Relaxed structures: Si0.6875Ge0.3125/Si0.5Ge0.5 on Si(001)

Each layer is strained to the substrate's lattice, and an alloy is one quasirandom cell.

A superlattice of the two layers (Ge38Si58), relaxed in r2SCAN:
96
Lattice="7.682 0 0 0 7.682 0 0 0 33.4374" pbc="T T T"
Si 3.809 3.844 0.649
Si 0.005 0.002 0.68
Si 0.029 3.838 0.685
Ge 3.836 7.678 0.666
Ge 5.752 3.841 2.029
Si 5.789 7.68 2.035
Si 1.928 3.854 2.054
Si 1.892 7.668 2.056
Si 1.894 5.766 3.423
Ge 1.92 1.916 3.456
Ge 5.762 1.889 3.469
Ge 5.789 5.79 3.452
Si 0.03 5.747 4.842
Ge 3.809 5.802 4.842
Si 0.003 1.935 4.864
Si 3.838 1.883 4.865
Si 0.005 3.844 6.204
Ge 3.838 3.821 6.227
Si 3.834 0.021 6.279
Ge 0.007 7.679 6.254
Si 5.743 0.001 7.649
Ge 1.887 3.838 7.649
Ge 5.797 3.843 7.643
Si 1.939 0.004 7.653
Si 1.914 1.895 9.028
Si 5.768 1.899 9.033
Si 1.917 5.788 9.023
Si 5.765 5.785 9.028
Si 0.008 1.903 10.392
Si 3.833 1.935 10.373
Si 3.838 5.748 10.368
Si 0.003 5.78 10.387
Si 0.028 3.841 11.72
Si 3.811 3.844 11.732
Si 0.004 0.001 11.771
Ge 3.837 7.679 11.776
Si 5.793 0.006 13.141
Ge 5.766 3.834 13.093
Si 1.914 3.861 13.116
Si 1.89 7.662 13.161
Ge 1.912 1.933 14.532
Si 1.885 5.748 14.515
Ge 5.799 5.773 14.529
Ge 5.771 1.908 14.564
Si 3.83 1.942 15.938
Si 0.025 5.736 15.938
Ge 3.816 5.741 15.912
Si 0.012 1.946 15.96
Ge 3.831 0.023 17.339
Si 0.006 3.844 17.325
Si 3.836 3.823 17.316
Ge 0.01 7.679 17.337
Si 5.76 0.02 18.73
Si 5.756 3.821 18.667
Si 1.927 3.859 18.678
Si 1.923 7.664 18.749
Ge 1.944 1.939 20.095
Si 5.738 1.939 20.072
Si 1.947 5.742 20.079
Ge 5.736 5.745 20.084
Si 3.873 1.951 21.484
Ge 7.647 1.951 21.497
Ge 0.032 5.73 21.493
Si 3.813 5.731 21.485
Ge 3.842 0 22.857
Si 3.842 3.841 22.861
Si 7.681 3.842 22.919
Ge 7.681 7.681 22.922
Ge 1.94 0.031 24.35
Ge 1.936 3.81 24.29
Ge 5.746 3.872 24.291
Ge 5.742 7.65 24.351
Si 1.952 1.939 25.752
Ge 5.732 1.937 25.751
Ge 1.95 5.744 25.752
Si 5.73 5.742 25.751
Ge 0.03 1.952 27.151
Si 3.815 1.952 27.151
Si 3.87 5.729 27.151
Ge 7.649 5.73 27.152
Ge 3.843 0 28.526
Si 3.842 3.841 28.535
Ge 7.679 0 28.586
Si 7.681 3.84 28.586
Si 5.748 3.81 29.915
Si 1.934 3.87 29.91
Si 1.938 7.652 29.948
Si 5.743 0.03 29.962
Ge 1.952 1.926 31.296
Si 5.73 1.933 31.325
Ge 5.732 5.75 31.309
Si 1.95 5.754 31.308
Si 3.851 1.945 32.719
Ge 7.667 1.925 32.718
Si 3.814 5.737 32.712
Ge 0.029 5.757 32.72
